Relaxed structures: Cmcm Zr3AlN(001) on P63mc GaN(11-20)

3 cells of Zr3AlN(001) on 2 of GaN(11-20), with [3-10] along [1-101]; the film is strained by +2.8% and −4.4% in the plane and +0.1% along its normal. The learned potential PET-MAD placed the film on the substrate, for up to three pairs of terminations. DFT then relaxed up to 6 Å on each side of the interface, with the rest of the substrate held and the rest of the film rigid, and the same atoms of each slab alone.

The interface (9 Al, 48 Ga, 57 N and 27 Zr atoms), relaxed in r2SCAN+rVV10:
141
Lattice="5.1828 5.512 0 -5.1828 5.512 0 0 0 44.8" pbc="T T F"
N 0.658 4.575 6.976
N -1.933 6.446 6.975
N 3.25 6.446 6.975
N 0.658 10.087 6.976
Ga -0.126 0.725 7.204
Ga -2.718 4.783 7.202
Ga 2.465 4.783 7.202
Ga -0.126 6.237 7.204
Ga -0.001 3.653 8.523
Ga -2.591 7.369 8.524
Ga 2.592 7.369 8.524
Ga -0.002 9.165 8.523
N 0.642 1.835 8.562
N -1.95 3.675 8.562
N 3.233 3.675 8.562
N 0.642 7.347 8.562
Ga -0.005 0.911 10.18
Ga -2.597 4.6 10.18
N 0.632 4.583 10.152
Ga 2.586 4.6 10.18
N -1.96 6.439 10.152
Ga -0.005 6.424 10.18
N 3.223 6.439 10.152
N 0.632 10.095 10.152
N 0.639 1.837 11.746
N -1.953 3.675 11.746
Ga 0 3.675 11.746
N 3.23 3.675 11.746
Ga -2.592 7.349 11.746
N 0.639 7.349 11.746
Ga 2.591 7.349 11.746
Ga 0 9.187 11.746
Ga 0 0.919 13.338
Ga -2.592 4.593 13.338
N 0.639 4.593 13.338
Ga 2.591 4.593 13.338
N -1.953 6.431 13.338
Ga 0 6.431 13.338
N 3.23 6.431 13.338
N 0.639 10.105 13.338
N 0.639 1.837 14.929
N -1.953 3.675 14.929
Ga 0 3.675 14.929
N 3.23 3.675 14.929
Ga -2.592 7.349 14.929
N 0.639 7.349 14.929
Ga 2.591 7.349 14.929
Ga 0 9.187 14.929
Ga 0 0.919 16.52
Ga -2.592 4.593 16.52
N 0.639 4.593 16.52
Ga 2.591 4.593 16.52
N -1.953 6.431 16.52
Ga 0 6.431 16.52
N 3.23 6.431 16.52
N 0.639 10.105 16.52
N 0.639 1.837 18.111
N -1.953 3.675 18.111
Ga 0 3.675 18.111
N 3.23 3.675 18.111
Ga -2.592 7.349 18.111
N 0.639 7.349 18.111
Ga 2.591 7.349 18.111
Ga 0 9.187 18.111
Ga 0 0.914 19.683
Ga -2.591 4.593 19.704
N 0.639 4.591 19.699
Ga 2.589 4.595 19.71
N -1.946 6.427 19.692
Ga 0.003 6.425 19.701
N 3.231 6.431 19.696
N 0.639 10.103 19.698
N 0.659 1.842 21.247
N -1.952 3.682 21.311
Ga 0.004 3.675 21.294
N 3.229 3.691 21.319
N 0.634 7.34 21.292
Ga -2.577 7.369 21.263
Ga 2.578 7.357 21.271
Ga -0.006 9.17 21.278
Ga 0.004 0.896 22.795
N 3.263 6.416 22.829
Ga -2.614 4.634 22.886
N 0.645 4.594 22.871
Ga 2.595 4.592 22.946
Ga 0.051 6.447 22.939
N -1.932 6.471 22.863
N 0.622 10.079 22.863
N 0.482 1.803 24.401
Ga -2.748 7.376 24.4
Ga 2.801 7.463 24.359
Ga 0.029 3.739 24.523
N 0.893 7.305 24.469
Ga 0.038 9.109 24.492
N -2.017 3.835 24.557
N 3.16 3.758 24.65
Zr -0.09 0.304 26.143
Zr -1.832 5.346 26.146
Zr 1.427 5.525 26.255
N 3.233 6.964 26.377
Zr 1.421 8.309 26.746
N -0.327 6.837 26.838
Zr -1.914 8.323 26.831
N -3.604 6.924 26.883
Zr -0.129 2.869 27.233
Al -2.047 4.102 28.831
Zr 3.24 6.48 28.825
Al -0.237 9.661 28.795
Al 1.665 4.185 28.859
Zr -0.206 6.319 28.927
Zr -3.65 6.372 28.947
Zr -0.192 2.842 30.671
Zr -1.922 8.324 30.728
Zr 1.483 8.326 30.731
N -3.664 6.922 31.146
N -0.208 6.922 31.146
N 3.247 6.922 31.146
Zr -1.937 5.513 31.537
Zr 1.519 5.513 31.537
Zr 4.974 5.513 31.537
Zr 1.519 1.946 33.388
Al -3.664 4.176 33.369
Al -0.209 4.176 33.369
Al 3.246 4.176 33.369
Zr -0.209 7.458 33.388
Zr 3.247 7.458 33.388
Zr -1.938 5.506 35.222
Zr 1.517 5.506 35.222
Zr 4.973 5.506 35.222
N -3.667 6.914 35.595
N -0.212 6.914 35.595
N 3.243 6.914 35.595
Zr -0.211 2.841 36.02
Zr -1.938 8.353 36.02
Zr 1.517 8.353 36.02
Zr -3.667 6.425 37.719
Zr -0.212 6.425 37.719
Zr 3.243 6.425 37.719
Al -1.938 4.115 37.98
Al 1.517 4.115 37.98
Al -0.21 9.627 37.98

The strained slab of Cmcm Zr3AlN(001) alone (9 Al, 9 N and 27 Zr atoms), relaxed in r2SCAN+rVV10:
45
Lattice="5.1828 5.512 0 -5.1828 5.512 0 0 0 25.6" pbc="T T F"
Zr -1.767 5.487 6.937
Zr 1.688 5.487 6.937
Zr 5.143 5.487 6.937
N -3.497 6.828 7.208
N -0.042 6.828 7.208
N 3.413 6.828 7.208
Zr -0.044 2.786 7.708
Zr -1.772 8.299 7.708
Zr 1.683 8.299 7.708
Al -1.77 4.17 9.495
Al 1.685 4.17 9.495
Zr -3.498 6.428 9.534
Zr -0.043 6.428 9.534
Zr 3.412 6.428 9.534
Al -0.043 9.682 9.495
Zr -0.043 2.848 11.37
Zr -1.77 8.36 11.37
Zr 1.685 8.36 11.37
N -3.498 6.949 11.785
N -0.043 6.949 11.785
N 3.413 6.949 11.785
Zr -1.771 5.541 12.176
Zr 1.684 5.541 12.176
Zr 5.14 5.541 12.176
Zr -1.77 1.973 14.027
Zr 1.685 1.973 14.027
Al -3.498 4.204 14.008
Al -0.043 4.204 14.008
Al 3.412 4.204 14.008
Zr -0.043 7.485 14.027
Zr -1.772 5.533 15.861
Zr 1.683 5.533 15.861
Zr 5.138 5.533 15.861
N -3.501 6.942 16.234
N -0.046 6.942 16.234
N 3.409 6.942 16.234
Zr -0.045 2.868 16.659
Zr -1.772 8.38 16.659
Zr 1.683 8.38 16.659
Zr -3.502 6.453 18.358
Zr -0.046 6.453 18.358
Zr 3.409 6.453 18.358
Al -1.772 4.143 18.619
Al 1.683 4.143 18.619
Al -0.044 9.655 18.619

The interface (9 Al, 48 Ga, 57 N and 27 Zr atoms), relaxed in r2SCAN+rVV10:
141
Lattice="5.1828 5.512 0 -5.1828 5.512 0 0 0 44.8" pbc="T T F"
N 0.658 4.575 6.859
N -1.933 6.446 6.858
N 3.25 6.446 6.858
N 0.658 10.087 6.859
Ga -0.126 0.725 7.087
Ga -2.718 4.783 7.085
Ga 2.465 4.783 7.085
Ga -0.126 6.237 7.087
N 0.642 1.835 8.445
N -1.95 3.675 8.445
Ga -0.001 3.653 8.406
N 3.233 3.675 8.445
N 0.642 7.347 8.445
Ga -2.591 7.369 8.407
Ga 2.592 7.369 8.407
Ga -0.002 9.165 8.406
N 0.632 4.583 10.034
N -1.96 6.439 10.035
N 3.223 6.439 10.035
N 0.632 10.095 10.034
Ga -0.005 0.911 10.062
Ga -2.597 4.6 10.062
Ga 2.586 4.6 10.062
Ga -0.005 6.424 10.062
N 0.639 1.837 11.629
N -1.953 3.675 11.629
Ga 0 3.675 11.629
N 3.23 3.675 11.629
Ga -2.592 7.349 11.629
N 0.639 7.349 11.629
Ga 2.591 7.349 11.629
Ga 0 9.187 11.629
Ga 0 0.919 13.221
Ga -2.592 4.593 13.221
N 0.639 4.593 13.221
Ga 2.591 4.593 13.221
N -1.953 6.431 13.221
Ga 0 6.431 13.221
N 3.23 6.431 13.221
N 0.639 10.105 13.221
N 0.639 1.837 14.812
N -1.953 3.675 14.812
Ga 0 3.675 14.812
N 3.23 3.675 14.812
Ga -2.592 7.349 14.812
N 0.639 7.349 14.812
Ga 2.591 7.349 14.812
Ga 0 9.187 14.812
Ga 0 0.919 16.403
Ga -2.592 4.593 16.403
N 0.639 4.593 16.403
Ga 2.591 4.593 16.403
N -1.953 6.431 16.403
Ga 0 6.431 16.403
N 3.23 6.431 16.403
N 0.639 10.105 16.403
N 0.639 1.837 17.994
N -1.953 3.675 17.994
Ga 0 3.675 17.994
N 3.23 3.675 17.994
Ga -2.592 7.349 17.994
N 0.639 7.349 17.994
Ga 2.591 7.349 17.994
Ga 0 9.187 17.994
Ga -0.001 0.917 19.574
Ga -2.594 4.592 19.569
N 0.644 4.6 19.585
Ga 2.593 4.59 19.584
N -1.946 6.422 19.567
Ga 0.002 6.435 19.6
N 3.232 6.421 19.56
N 0.636 10.101 19.598
N -1.942 3.657 21.142
Ga -2.582 7.347 21.139
Ga 2.575 7.342 21.124
N 0.65 1.849 21.152
Ga 0.009 3.688 21.173
N 3.227 3.661 21.175
N 0.632 7.35 21.217
Ga -0.008 9.18 21.197
N 3.251 6.354 22.636
Ga 0.001 0.903 22.708
Ga -2.609 4.596 22.691
N -1.944 6.425 22.714
Ga 2.613 4.521 22.801
N 0.657 4.63 22.773
N 0.638 10.111 22.785
Ga 0.026 6.484 22.885
Ga 2.782 7.247 24.219
N 0.525 1.914 24.284
N -2.046 3.676 24.278
Ga -0.093 3.766 24.32
Ga -2.716 7.239 24.289
N 3.324 3.588 24.419
N 0.684 7.356 24.535
Ga 0.159 9.251 24.516
Al -2.557 4.686 25.866
Al 3.189 4.725 25.953
Zr 0.284 1.477 26.37
Zr -1.211 7.257 26.507
Al 0.335 4.822 26.566
Zr 1.827 7.19 26.592
Zr 0.32 9.307 28.072
Zr -1.413 3.56 28.345
Zr 2.04 3.576 28.353
N 0.309 2.159 28.7
N -1.384 7.705 28.683
N 1.992 7.725 28.743
Zr -3.161 6.28 29.039
Zr 0.302 6.342 29.115
Zr 3.773 6.271 29.061
Zr 0.308 2.688 30.934
Al -1.416 4.957 30.943
Al 2.024 4.954 30.949
Zr -1.429 8.219 30.91
Zr 2.039 8.226 30.927
Al 0.31 10.455 30.918
Zr -3.151 6.3 32.789
Zr 0.305 6.3 32.789
Zr 3.76 6.3 32.789
N 0.305 2.196 33.181
N -1.423 7.708 33.181
N 2.032 7.708 33.181
Zr -1.422 3.604 33.575
Zr 2.033 3.604 33.575
Zr 0.305 9.116 33.575
Zr 0.306 1.64 35.394
Zr -1.422 7.152 35.394
Zr 2.033 7.152 35.394
Al -3.149 4.904 35.454
Al 0.307 4.904 35.454
Al 3.762 4.904 35.454
Zr -1.423 3.53 37.258
Zr 2.032 3.53 37.258
Zr 0.304 9.042 37.258
N 0.297 2.063 37.718
N -1.43 7.575 37.718
N 2.025 7.575 37.718
Zr -3.154 6.26 37.98
Zr 0.301 6.26 37.98
Zr 3.757 6.26 37.98

The strained slab of Cmcm Zr3AlN(001) alone (9 Al, 9 N and 27 Zr atoms), relaxed in r2SCAN+rVV10:
45
Lattice="5.1828 5.512 0 -5.1828 5.512 0 0 0 25.6" pbc="T T F"
Al -3.142 4.911 6.937
Al 0.314 4.911 6.937
Al 3.767 4.911 6.937
Zr 0.313 1.72 7.209
Zr -1.414 7.231 7.209
Zr 2.041 7.232 7.209
Zr -1.415 3.638 8.899
Zr 2.041 3.638 8.899
Zr 0.313 9.15 8.899
N 0.313 2.174 9.342
N -1.414 7.686 9.342
N 2.041 7.686 9.342
Zr -3.142 6.282 9.726
Zr 0.313 6.283 9.726
Zr 3.768 6.282 9.726
Zr 0.313 2.69 11.562
Al -1.414 4.934 11.578
Al 2.041 4.934 11.578
Zr -1.414 8.203 11.562
Zr 2.041 8.203 11.562
Al 0.313 10.446 11.578
Zr -3.142 6.287 13.425
Zr 0.313 6.287 13.425
Zr 3.768 6.287 13.425
N 0.314 2.182 13.816
N -1.414 7.694 13.816
N 2.041 7.694 13.816
Zr -1.413 3.591 14.211
Zr 2.042 3.591 14.211
Zr 0.314 9.103 14.211
Zr 0.314 1.627 16.03
Zr -1.413 7.139 16.03
Zr 2.042 7.139 16.03
Al -3.14 4.89 16.09
Al 0.315 4.89 16.09
Al 3.771 4.89 16.09
Zr -1.415 3.517 17.894
Zr 2.041 3.517 17.894
Zr 0.313 9.028 17.894
N 0.306 2.05 18.353
N -1.421 7.562 18.353
N 2.034 7.562 18.353
Zr -3.145 6.246 18.615
Zr 0.31 6.246 18.615
Zr 3.765 6.246 18.615
